Relaxed crystal structures

ZrTi2Bi (Cmcm), relaxed in r2SCAN:
{"group": "Cmcm", "cell": {"a": 4, "b": 20.892, "c": 4.002}, "sites": [["Zr", "4c", 0, 0.2008, 0.25], ["Ti", "4c", 0, 0.5509, 0.25], ["Ti", "4c", 0, 0.9494, 0.25], ["Bi", "4c", 0, 0.3454, 0.25]]}

ZrTi2Bi (P42/mmc), relaxed in r2SCAN:
{"group": "P4_2/mmc", "cell": {"a": 5.484, "c": 5.421}, "sites": [["Zr", "2e", 0, 0, 0.25], ["Ti", "4k", 0.2576, 0.5, 0.5], ["Bi", "2c", 0, 0.5, 0]]}

Zr4Ti3 (P-6), relaxed in r2SCAN:
{"group": "P-6", "cell": {"a": 12.865, "c": 3.055}, "sites": [["Zr", "1a", 0, 0, 0], ["Zr", "3j", 0.2838, 0.8689, 0], ["Zr", "3j", 0.7252, 0.1456, 0], ["Zr", "1d", "1/3", "2/3", 0.5], ["Zr", "1f", "2/3", "1/3", 0.5], ["Zr", "3k", 0.5274, 0.9081, 0.5], ["Ti", "3k", 0.1871, 0.2334, 0.5], ["Ti", "3k", 0.8127, 0.765, 0.5], ["Ti", "3k", 0.4762, 0.096, 0.5]]}
